Relaxed structures from a DFT study of interstitial H near the interface of amorphous Al2O3 on amorphous InGaZnO4

They can include metastable forms and reference structures, such as a clean host or a free molecule. Learned potentials proposed many of the starting structures, and made any amorphous part.

A periodic cell (Al52Ga20HIn20O158Zn20, charge -1), relaxed in r2SCAN:
271
Lattice="11 0 0 0 11 0 0 0 25.6374" pbc="T T T"
O 7.572 9.49 0.165
Ga 8.278 3.742 0.317
O 0.224 9.905 0.255
In 2.547 3.925 0.507
O 5.628 7.145 0.602
Zn 6.927 0.23 0.712
Zn 3.513 0.542 0.685
Ga 5.651 5.258 1.065
O 8.938 5.324 1.081
In 10.929 6.122 1.125
In 3.52 7.491 1.121
O 1.36 7.713 1.131
In 9.334 9.028 1.131
O 5.793 3.177 1.152
O 3.801 5.362 1.321
O 9.085 2.663 1.6
O 3.29 9.84 1.613
O 3.067 2.189 1.676
Zn 10.989 2.895 1.686
O 0.384 0.964 1.756
Zn 1.419 9.637 1.844
O 0.918 4.506 2.184
O 5.779 0.233 2.389
O 9.773 7.466 2.531
O 8.772 10.613 2.471
Ga 5.723 2.095 2.571
H 7.241 8.385 2.627
O 6.4 5.471 2.802
Zn 8.484 5.783 2.97
Ga 10.357 0.281 3.111
O 4.261 7.739 3.092
Ga 2.821 2.039 3.485
Zn 8.816 2.838 3.504
O 0.414 9.728 3.53
In 4.177 9.892 3.523
O 7.124 2.05 3.767
O 1.231 6.766 3.786
O 4.579 2.683 3.917
In 6.266 7.516 3.854
Ga 1.382 4.916 3.978
Ga 10.837 7.937 3.972
Zn 5.046 4.801 4.05
In 7.296 10.894 4.139
O 2.854 0.39 4.25
O 1.57 3.034 4.326
O 9.377 4.483 4.274
O 10.085 1.459 4.495
Zn 3.06 7.1 4.53
O 3.233 5.142 4.629
O 5.817 9.497 4.785
O 7.983 6.837 4.91
Zn 1.598 10.124 5.123
O 3.032 8.865 5.266
Ga 5.729 2.445 5.494
O 6.224 4.222 5.517
O 8.709 10.069 5.46
Zn 0.094 3.002 5.64
O 10.607 8.121 5.748
O 5.207 6.791 5.821
O 0.831 4.928 5.915
In 8.262 4.988 5.945
O 6.753 1.036 6.002
In 9.748 0.545 6.462
In 2.774 4.109 6.458
In 8.592 8.211 6.461
O 4.182 2.417 6.617
In 4.69 8.613 6.614
Zn 0.195 6.53 6.768
O 0.771 10.748 6.764
Zn 2.774 0.999 7.063
O 9.761 2.627 7.056
O 1.51 2.545 7.171
Zn 5.649 5.453 7.254
O 4.285 10.601 7.256
O 9.295 6.355 7.389
O 6.88 8.833 7.629
O 1.496 7.624 7.69
In 6.436 10.964 7.715
O 7.411 4.423 7.781
Ga 0.794 9.295 7.942
O 4.045 4.588 8.066
O 8.489 0.431 8.178
In 8.117 2.585 8.51
Ga 4.441 2.753 8.568
O 6.109 1.927 8.715
O 10.105 9.142 8.744
In 0.251 3.066 8.801
O 4.263 8.358 8.775
Zn 8.438 5.567 9.023
O 3.352 1.219 9.106
Ga 3.892 10.222 9.089
O 5.995 6.156 9.19
O 2.022 9.816 9.306
Zn 2.4 7.513 9.351
O 9.428 3.856 9.642
In 6.3 8.193 9.618
O 10.986 1.194 9.679
O 5.704 10.385 9.797
O 1.706 3.962 9.974
In 9.426 10.93 10.026
Zn 1.717 0.543 10.128
Ga 4.732 5.323 10.239
O 8.301 7.134 10.236
Ga 10.006 7.928 10.193
O 4.552 3.463 10.385
O 0.499 6.957 10.44
Zn 6.136 1.262 10.587
O 8.088 1.488 10.605
O 3.278 6.481 10.674
Ga 2.878 3.068 11.165
O 9.766 9.385 11.384
In 1.21 5.388 11.593
O 2.212 1.459 11.723
In 9.207 2.863 11.682
O 3.394 9.365 11.84
O 5.467 5.941 11.955
Zn 7.535 6.29 11.957
Ga 4.243 7.529 11.954
O 5.909 8.506 11.958
O 10.976 3.704 12.191
O 5.237 1.226 12.252
O 8.153 4.545 12.4
Zn 4.999 10.336 12.392
O 2.837 4.314 12.499
O 10.14 1.129 12.809
Ga 0.97 1.308 13.061
Ga 9.803 8.927 13.163
O 8.309 7.732 13.25
Ga 2.287 9.108 13.313
Zn 4.374 4.94 13.384
O 3.285 7.33 13.491
O 0.558 8.268 13.467
Ga 5.932 2.055 13.7
O 0.597 5.6 13.693
O 7.783 2.199 13.809
Ga 6.695 8.438 13.766
Al 0.022 3.987 13.947
O 1.542 10.767 13.898
O 5.874 3.866 13.996
Al 7.768 4.067 14.055
O 6.257 10.192 14.068
O 1.015 2.594 14.353
Al 0.651 6.976 14.695
O 9.496 9.924 14.654
In 9.306 1.055 14.799
O 9.476 3.842 14.845
O 7.476 5.575 15.043
O 3.118 9.227 15.09
O 5.735 7.605 15.215
O 4.137 5.691 15.344
Al 3.666 7.505 15.313
O 5.313 1.45 15.378
Al 1.956 10.443 15.634
O 10.219 7.236 15.669
Al 6.184 10.928 15.669
Al 5.835 5.67 15.82
O 1.999 6.774 15.764
O 3.074 3.401 15.858
Al 1.404 2.528 16.113
Al 2.487 5.055 16.117
Al 8.646 6.486 16.063
Al 9.835 8.975 16.145
O 7.82 0.298 16.232
O 2.248 0.998 16.31
O 0.698 4.265 16.334
Al 4.593 2.748 16.426
O 8.177 8.233 16.371
O 0.498 9.662 16.372
O 10.535 1.87 16.452
Al 9.842 3.576 16.677
O 5.749 4.083 16.771
O 5.529 9.75 16.793
Al 6.499 8.207 16.93
O 8.072 2.79 17.234
O 8.915 5.13 17.203
O 3.976 7.672 17.301
O 6.634 6.379 17.366
Al 7.28 4.299 17.626
O 2.744 10.168 17.713
Al 7.891 1.14 17.782
O 4.295 1.921 17.94
O 2.586 5.221 17.888
Al 4.204 9.314 17.864
O 1.535 2.542 18.1
Al 1.007 9.581 18.08
Al 2.635 1.044 18.159
Al 2.752 6.888 18.349
O 10.287 3.485 18.523
Al 1.126 4.316 18.523
O 10.161 9.08 18.497
O 1.373 7.946 18.566
O 6.478 0.52 18.657
Al 10.88 1.78 18.681
O 6.73 8.492 18.713
O 0.855 0.183 18.848
O 9.317 0.793 18.757
O 0.09 5.748 18.838
Al 7.186 6.775 19.146
Al 9.446 5.036 19.213
O 7.451 4.728 19.334
O 8.925 6.829 19.335
Al 10.685 7.424 19.256
Al 5.111 1.497 19.485
O 4.546 9.336 19.649
Al 9.469 10.274 19.645
Al 6.372 9.952 19.803
O 3.333 0.876 19.902
O 3.445 6.755 19.974
O 1.82 4.258 20.31
O 5.933 6.377 20.35
O 0.417 1.889 20.474
O 5.983 2.787 20.459
O 7.986 10.157 20.515
Al 0.958 0.176 20.732
Al 6.136 4.61 20.788
Al 4.833 7.75 20.776
O 5.56 0.337 20.89
O 9.756 4.707 20.943
O 2.056 9.742 20.85
Al 2.918 5.456 21.039
O 0.105 7.461 20.984
Al 3.744 10.456 20.966
O 10.433 10.328 21.078
Al 1.273 3.013 21.451
O 6.197 8.763 21.467
O 4.346 4.542 21.608
Al 6.582 1.645 21.831
Al 0.043 5.777 21.816
Al 1.654 8.16 21.78
O 3.602 8.261 22.03
Al 7.577 9.607 22.148
O 1.816 6.269 22.16
O 8.247 2.329 22.255
O 7.17 4.844 22.302
Al 8.857 4.192 22.394
O 0.983 0.433 22.541
O 2.657 2.449 22.486
O 0.415 3.969 22.636
O 3.85 10.938 22.773
Al 4.112 3.357 22.91
Al 10.587 10.222 22.879
O 6.964 0.09 23.015
O 9.042 9.063 22.994
O 5.584 2.389 23.126
O 9.763 5.941 23.086
Al 2.441 0.852 23.315
O 0.742 8.835 23.28
O 4.995 6.41 23.541
Al 6.55 5.744 23.712
Al 4.119 7.882 23.658
Al 9.248 7.453 23.779
Al 5.329 10.807 23.759
Al 8.688 1.716 23.879
O 9.982 0.528 24.18
O 9.297 3.535 24.203
O 7.548 7.148 24.204
Al 0.086 3.912 24.333
O 5.338 9.101 24.254
O 4.021 3.451 24.678
O 2.802 8.036 24.782
O 2.113 0.53 24.975
Al 5.689 2.623 25.017
Al 1.012 8.396 25.028
O 6.659 4.578 25.088
O 5.177 0.79 25.244
O 7.484 1.939 25.184
O 0.986 5.135 25.194
O 10.231 7.657 25.24
Al 6.533 8.211 25.222
O 0.564 2.568 25.364
Al 0.405 0.731 25.527

A periodic cell (Al52Ga20HIn20O158Zn20, charge +1), relaxed in r2SCAN:
271
Lattice="11 0 0 0 11 0 0 0 25.6374" pbc="T T T"
O 0.281 9.989 0.231
O 7.549 9.395 0.331
In 2.278 3.882 0.492
Ga 7.916 3.723 0.619
Zn 6.899 0.194 0.669
Zn 3.595 0.559 0.715
O 5.807 6.972 0.73
O 6.039 3.168 1.087
O 8.848 5.284 1.08
O 3.624 5.435 1.062
In 10.838 6.168 1.182
In 3.398 7.556 1.225
O 1.281 7.782 1.173
In 9.432 9.143 1.163
O 3.102 2.276 1.591
Zn 10.747 2.957 1.618
O 3.301 9.805 1.557
O 0.341 1.057 1.719
O 8.89 2.622 1.734
H 6.081 6.648 1.692
Zn 1.434 9.766 1.846
O 5.589 0.339 2.14
O 0.797 4.483 2.191
Ga 5.805 2.102 2.541
O 9.659 7.52 2.594
O 8.811 10.586 2.609
Zn 8.387 5.84 2.952
O 6.424 5.951 2.99
Ga 10.392 0.378 3.139
O 4.338 7.784 3.087
Ga 2.897 2.084 3.401
In 4.344 9.947 3.432
O 0.408 9.771 3.513
Zn 8.794 2.877 3.668
O 1.167 6.763 3.699
O 4.637 2.773 3.825
O 7.103 1.984 3.853
Zn 5.104 4.81 3.913
Ga 1.356 4.906 3.95
Ga 10.812 7.976 4.002
O 2.927 0.389 4.056
O 1.674 3.029 4.333
O 9.267 4.615 4.252
Zn 2.982 7.148 4.38
O 6.123 9.546 4.424
O 10.066 1.527 4.514
O 3.255 5.203 4.492
In 6.13 7.483 4.454
In 7.613 10.973 4.453
Zn 1.668 10.207 5.003
O 7.99 7.054 5.239
O 3.062 8.893 5.17
Ga 5.767 2.443 5.484
O 6.223 4.254 5.494
Zn 0.126 2.866 5.634
O 0.844 4.878 5.838
O 10.778 8.118 5.802
O 8.951 10.173 5.823
In 8.298 5.09 6.006
O 6.727 1.015 6.131
O 5.042 6.842 6.145
In 2.808 4.008 6.276
O 4.152 2.298 6.51
Zn 0.36 6.489 6.742
In 8.811 8.281 6.792
O 0.995 10.726 6.754
In 9.953 0.505 7.044
In 3.935 8.327 7.01
Zn 2.769 0.903 7.084
O 1.496 2.521 7.139
O 9.73 2.624 7.103
Zn 5.638 5.391 7.381
O 4.23 10.409 7.391
O 9.518 6.261 7.456
O 1.857 7.598 7.614
O 7.428 4.485 7.812
Ga 0.905 9.192 7.821
In 6.39 10.868 7.82
O 7.033 8.84 7.865
O 3.967 4.496 7.957
O 8.392 0.42 8.489
In 8.031 2.599 8.536
Ga 4.353 2.729 8.5
O 10.192 8.95 8.486
O 6.019 1.934 8.667
In 0.243 3.111 8.748
Zn 8.56 5.548 9.049
O 3.281 1.203 9.086
O 4.216 8.332 9.127
O 10.871 1.052 9.264
O 5.902 6.101 9.284
O 1.958 9.74 9.328
Ga 3.865 10.226 9.29
Zn 2.257 7.592 9.611
O 9.456 3.86 9.65
In 6.313 8.138 9.688
Zn 1.568 0.538 9.955
O 1.657 3.918 10.005
O 5.623 10.471 9.982
Ga 9.995 7.961 10.078
O 8.322 7.106 10.225
O 4.497 3.412 10.365
Ga 4.684 5.273 10.357
O 0.479 6.96 10.404
In 9.328 0.246 10.463
Zn 5.959 1.478 10.596
O 7.899 1.79 10.69
O 3.178 6.37 10.784
Ga 2.835 2.99 11.164
O 9.74 9.386 11.276
O 2.083 1.376 11.581
In 1.207 5.345 11.612
In 9.154 3.084 11.691
O 3.398 9.332 11.797
O 5.408 5.904 12.034
Zn 7.488 6.365 11.971
Ga 4.214 7.491 11.975
O 5.913 8.437 11.969
Zn 5.064 10.326 12.232
O 5.125 1.248 12.29
O 10.975 3.669 12.283
O 10.063 1.025 12.444
O 8.093 4.654 12.464
O 2.8 4.17 12.553
Ga 0.867 1.235 12.924
Ga 9.796 8.92 13.066
O 8.296 7.768 13.242
Ga 2.284 9.113 13.274
Zn 4.331 4.845 13.416
O 0.534 8.267 13.398
O 3.228 7.348 13.497
O 0.587 5.601 13.649
Ga 5.92 2.012 13.71
O 7.784 2.187 13.768
Ga 6.676 8.45 13.786
O 1.472 10.738 13.83
O 5.859 3.821 14.037
Al 0.049 3.985 14.082
Al 7.718 4.071 14.082
O 6.253 10.204 14.052
O 0.79 2.369 14.331
O 9.495 9.989 14.528
Al 0.637 6.987 14.636
In 9.294 1.1 14.771
O 9.407 3.806 14.847
O 7.437 5.573 15.071
O 3.053 9.229 15.089
O 5.708 7.6 15.22
O 4.093 5.679 15.322
Al 3.61 7.503 15.307
O 5.322 1.441 15.402
O 10.183 7.256 15.581
Al 1.866 10.434 15.573
Al 6.181 10.916 15.668
O 3.031 3.358 15.783
Al 5.787 5.683 15.825
O 1.949 6.764 15.75
O 0.65 4.228 16.012
Al 2.428 5.021 16.044
Al 8.636 6.493 16.039
Al 9.785 9 15.995
Al 1.359 2.476 16.059
O 7.831 0.287 16.221
O 2.196 0.957 16.292
O 8.158 8.255 16.326
Al 4.562 2.747 16.403
O 0.412 9.678 16.361
O 10.487 1.857 16.495
Al 9.787 3.563 16.667
O 5.698 4.098 16.791
O 5.508 9.741 16.792
Al 6.487 8.207 16.917
O 8.05 2.807 17.214
O 8.932 5.151 17.195
O 3.937 7.651 17.264
O 6.636 6.378 17.37
Al 7.262 4.329 17.592
O 2.695 10.146 17.734
Al 7.887 1.149 17.765
O 2.49 5.181 17.819
Al 4.154 9.294 17.827
O 4.238 1.905 17.911
O 1.507 2.557 18.042
Al 2.586 1.018 18.128
Al 0.943 9.568 18.071
Al 2.693 6.856 18.283
O 10.302 3.507 18.502
O 1.334 7.924 18.534
O 6.464 0.53 18.634
O 10.17 9.087 18.607
Al 10.862 1.781 18.656
Al 1.165 4.275 18.658
O 6.744 8.491 18.697
O 0.835 0.191 18.841
O 9.291 0.825 18.785
O 0.132 5.717 18.97
Al 7.198 6.783 19.132
Al 9.456 5.028 19.223
O 7.457 4.691 19.314
O 8.932 6.802 19.346
Al 10.683 7.428 19.3
Al 5.067 1.49 19.436
O 4.539 9.312 19.621
Al 9.469 10.309 19.678
Al 6.371 9.952 19.752
O 3.275 0.871 19.895
O 3.443 6.732 19.89
O 1.962 4.185 20.315
O 5.927 6.357 20.307
O 5.905 2.764 20.438
O 0.456 1.917 20.469
O 7.965 10.16 20.509
Al 0.99 0.183 20.719
Al 6.118 4.582 20.689
Al 4.827 7.739 20.694
O 5.506 0.3 20.839
O 2.075 9.696 20.875
Al 3.74 10.455 20.922
O 9.75 4.673 20.98
Al 2.949 5.48 21.019
O 0.071 7.466 21.034
O 10.441 10.386 21.103
Al 1.361 2.982 21.484
O 6.2 8.697 21.458
O 4.395 4.636 21.666
Al 6.513 1.535 21.792
Al 0.067 5.753 21.84
Al 1.639 8.135 21.793
O 8.194 2.138 22.134
O 1.841 6.282 22.12
O 3.664 8.089 22.058
Al 7.582 9.557 22.12
Al 8.757 3.889 22.189
O 7.202 4.795 22.157
O 1.044 0.442 22.534
O 2.759 2.424 22.517
O 0.589 4.035 22.62
O 3.846 10.82 22.766
Al 4.171 3.385 22.891
Al 10.619 10.248 22.882
O 9.061 9.079 22.993
O 6.882 10.983 22.982
O 5.596 2.376 23.088
Al 2.501 0.829 23.32
O 10.005 5.981 23.252
O 0.753 8.837 23.311
Al 6.738 5.709 23.567
Al 4.114 7.803 23.702
Al 8.751 1.737 23.837
Al 9.352 7.492 23.782
Al 5.31 10.661 23.75
O 9.277 3.491 23.9
O 5.069 6.293 23.91
O 7.611 7.137 24.131
O 10.025 0.544 24.158
Al 10.921 4.154 24.223
O 5.352 8.97 24.339
O 4.149 3.63 24.697
O 2.802 7.975 24.822
Al 5.798 2.507 24.924
O 6.68 4.479 24.861
O 2.15 0.694 24.998
O 5.16 0.766 25.132
O 7.536 1.843 25.128
Al 1.004 8.413 25.061
O 0.883 5.247 25.222
O 0.436 2.72 25.324
O 10.195 7.744 25.317
Al 6.618 8.118 25.254
Al 0.42 0.838 25.49
Ga 5.017 5.204 25.559

A periodic cell (Al52Ga20HIn20O158Zn20, charge +1), relaxed in r2SCAN:
271
Lattice="11 0 0 0 11 0 0 0 25.6374" pbc="T T T"
O 0.234 9.959 0.242
O 7.503 9.423 0.325
In 2.308 3.865 0.494
Zn 6.847 0.225 0.587
Ga 7.908 3.718 0.602
O 5.52 7.125 0.561
Zn 3.576 0.524 0.71
O 6.055 3.167 1.115
O 8.799 5.287 1.119
O 3.571 5.427 1.065
In 3.387 7.563 1.062
O 1.262 7.747 1.115
In 10.802 6.139 1.165
In 9.372 9.1 1.167
O 3.11 2.238 1.599
Zn 10.775 2.916 1.64
O 3.308 9.751 1.594
O 0.359 1.021 1.738
O 8.91 2.61 1.706
Zn 1.42 9.687 1.827
O 5.592 0.327 2.125
O 0.793 4.465 2.192
Ga 5.844 2.085 2.552
O 9.674 7.493 2.621
H 5.143 7.036 2.708
O 8.867 10.526 2.659
Zn 8.322 5.816 2.964
O 4.387 7.632 2.983
Ga 10.448 0.323 3.167
O 6.399 6.005 3.27
Ga 2.943 2.047 3.41
In 4.423 9.927 3.401
O 0.471 9.727 3.538
Zn 8.816 2.842 3.642
O 1.222 6.745 3.701
O 7.14 1.931 3.864
O 4.679 2.739 3.855
Ga 1.387 4.877 3.934
Ga 10.845 7.938 4.021
O 3.01 0.356 4.08
Zn 5.172 4.756 4.075
O 1.707 2.996 4.325
O 9.26 4.577 4.252
O 6.2 9.464 4.343
Zn 3.04 7.072 4.382
O 10.092 1.485 4.534
O 3.29 5.158 4.527
In 7.675 10.925 4.457
In 6.327 7.478 4.763
Zn 1.768 10.138 4.995
O 3.209 8.833 5.083
O 8.177 6.986 5.393
Ga 5.78 2.36 5.512
Zn 0.151 2.848 5.617
O 6.284 4.148 5.624
O 0.863 4.846 5.818
O 10.874 8.099 5.831
O 9.001 10.13 5.853
O 6.692 0.886 6.101
In 8.452 4.985 6.095
O 5.069 6.779 6.241
In 2.824 3.961 6.284
O 4.154 2.244 6.525
O 1.056 10.691 6.731
Zn 0.448 6.456 6.757
In 8.934 8.258 6.891
In 9.998 0.522 7.014
In 3.947 8.29 7.034
Zn 2.788 0.863 7.086
O 1.496 2.491 7.14
O 9.727 2.652 7.086
Zn 5.699 5.3 7.446
O 4.242 10.357 7.399
O 9.663 6.202 7.549
O 1.917 7.592 7.622
Ga 0.948 9.183 7.827
In 6.426 10.824 7.843
O 7.51 4.496 7.892
O 7.079 8.792 7.87
O 3.982 4.453 7.962
O 8.431 0.411 8.467
Ga 4.37 2.695 8.51
O 10.249 8.944 8.532
O 6.046 1.915 8.65
In 8.06 2.583 8.574
In 0.275 3.101 8.756
O 3.309 1.169 9.092
Zn 8.668 5.521 9.124
O 10.906 1.025 9.217
O 4.247 8.308 9.157
O 5.92 6.066 9.326
O 1.984 9.72 9.342
Ga 3.893 10.2 9.307
Zn 2.29 7.581 9.64
O 9.507 3.807 9.694
In 6.343 8.1 9.699
Zn 1.592 0.524 9.957
O 1.685 3.907 10.015
O 5.664 10.453 9.967
Ga 10.037 7.947 10.124
O 8.361 7.093 10.251
In 9.365 0.226 10.437
O 4.523 3.387 10.379
Ga 4.71 5.249 10.405
O 0.52 6.949 10.426
Zn 5.981 1.449 10.59
O 7.916 1.759 10.685
O 3.2 6.348 10.808
Ga 2.86 2.978 11.176
O 9.756 9.381 11.292
O 2.095 1.37 11.58
In 1.225 5.327 11.631
In 9.165 3.037 11.732
O 3.415 9.333 11.794
Zn 7.509 6.362 12.001
Ga 4.23 7.486 11.989
O 5.928 8.43 11.976
O 5.423 5.899 12.074
O 5.142 1.235 12.283
O 10.988 3.662 12.303
Zn 5.075 10.316 12.26
O 10.085 1.012 12.394
O 8.108 4.64 12.458
O 2.813 4.149 12.571
Ga 0.871 1.242 12.918
Ga 9.801 8.941 13.091
O 8.309 7.777 13.257
Ga 2.288 9.12 13.271
Zn 4.337 4.833 13.441
O 0.536 8.28 13.406
O 3.221 7.358 13.496
Ga 5.944 1.999 13.7
O 0.576 5.613 13.654
O 7.814 2.181 13.753
Ga 6.687 8.454 13.798
O 1.485 10.749 13.821
O 5.874 3.804 14.027
Al 0.041 3.995 14.098
Al 7.718 4.081 14.081
O 6.262 10.211 14.053
O 0.729 2.345 14.348
Al 0.628 7 14.644
O 9.496 10.007 14.551
In 9.309 1.11 14.804
O 9.394 3.821 14.857
O 7.425 5.596 15.051
O 3.064 9.246 15.082
O 5.697 7.614 15.217
O 4.09 5.691 15.315
Al 3.607 7.518 15.304
O 5.324 1.449 15.39
O 10.18 7.275 15.599
Al 1.878 10.451 15.568
O 1.947 6.778 15.748
Al 6.18 10.926 15.669
O 3.024 3.372 15.759
Al 5.783 5.71 15.825
O 0.648 4.241 15.993
Al 2.425 5.034 16.038
Al 8.624 6.512 16.03
Al 9.783 9.018 16.036
Al 1.349 2.492 16.062
O 7.826 0.304 16.226
O 2.196 0.981 16.28
O 8.141 8.272 16.314
O 0.422 9.7 16.344
Al 4.558 2.761 16.383
O 10.475 1.875 16.521
Al 9.762 3.579 16.675
O 5.69 4.116 16.772
O 5.498 9.754 16.781
Al 6.476 8.224 16.918
O 8.03 2.826 17.217
O 8.907 5.168 17.186
O 3.925 7.667 17.257
O 6.62 6.397 17.363
Al 7.242 4.348 17.593
O 2.688 10.174 17.715
Al 7.865 1.168 17.77
O 2.48 5.194 17.81
Al 4.141 9.314 17.813
O 4.232 1.933 17.895
O 1.497 2.583 18.031
Al 2.581 1.048 18.12
Al 0.942 9.6 18.055
Al 2.671 6.873 18.268
O 10.287 3.53 18.493
O 1.321 7.955 18.512
O 10.141 9.112 18.544
O 6.439 0.546 18.619
Al 10.843 1.8 18.639
Al 1.141 4.3 18.646
O 6.72 8.507 18.693
O 0.819 0.215 18.826
O 9.272 0.844 18.778
O 0.107 5.749 18.907
Al 7.179 6.799 19.133
Al 9.439 5.056 19.209
O 7.436 4.732 19.308
O 8.915 6.833 19.327
Al 10.667 7.451 19.262
Al 5.056 1.517 19.427
O 4.511 9.344 19.602
Al 9.441 10.318 19.651
Al 6.343 9.974 19.75
O 3.267 0.907 19.874
O 3.412 6.749 19.878
O 1.904 4.221 20.315
O 5.9 6.384 20.305
O 5.908 2.793 20.416
O 0.432 1.938 20.452
O 7.944 10.181 20.491
Al 0.951 0.208 20.71
Al 6.098 4.608 20.692
Al 4.794 7.768 20.67
O 5.494 0.337 20.832
O 9.748 4.693 20.948
O 2.042 9.74 20.854
Al 3.712 10.489 20.904
Al 2.913 5.504 21.014
O 0.067 7.493 20.988
O 10.41 10.394 21.078
O 6.164 8.743 21.428
Al 1.312 3.012 21.479
O 4.353 4.628 21.624
Al 6.511 1.602 21.78
Al 0.02 5.797 21.833
Al 1.613 8.168 21.77
O 3.616 8.141 22.007
O 1.801 6.302 22.124
Al 7.539 9.601 22.107
O 8.188 2.225 22.151
Al 8.78 4.002 22.244
O 7.182 4.833 22.157
O 0.989 0.474 22.527
O 2.699 2.467 22.541
O 0.514 4.044 22.623
O 3.804 10.884 22.727
Al 4.13 3.421 22.897
Al 10.566 10.268 22.864
O 6.874 0.052 22.961
O 9.006 9.117 22.986
O 5.561 2.413 23.078
O 9.842 6.027 23.141
Al 2.45 0.851 23.314
O 0.688 8.859 23.277
Al 6.674 5.749 23.551
Al 4.093 7.843 23.645
Al 5.275 10.746 23.695
Al 8.717 1.76 23.831
O 4.986 6.287 23.771
Al 9.255 7.519 23.767
O 9.265 3.513 23.972
O 7.524 7.184 24.139
O 9.988 0.555 24.165
O 5.314 9.053 24.234
Al 10.952 4.029 24.263
O 4.122 3.661 24.704
O 2.737 8.022 24.72
Al 5.749 2.581 24.93
O 6.625 4.531 24.873
O 2.129 0.62 24.994
Al 0.942 8.409 25.014
O 5.123 0.808 25.116
O 7.494 1.884 25.114
O 0.834 5.202 25.216
Al 6.508 8.184 25.235
O 0.478 2.655 25.34
O 10.142 7.724 25.292
Al 0.403 0.787 25.503
Ga 5.007 5.357 25.571
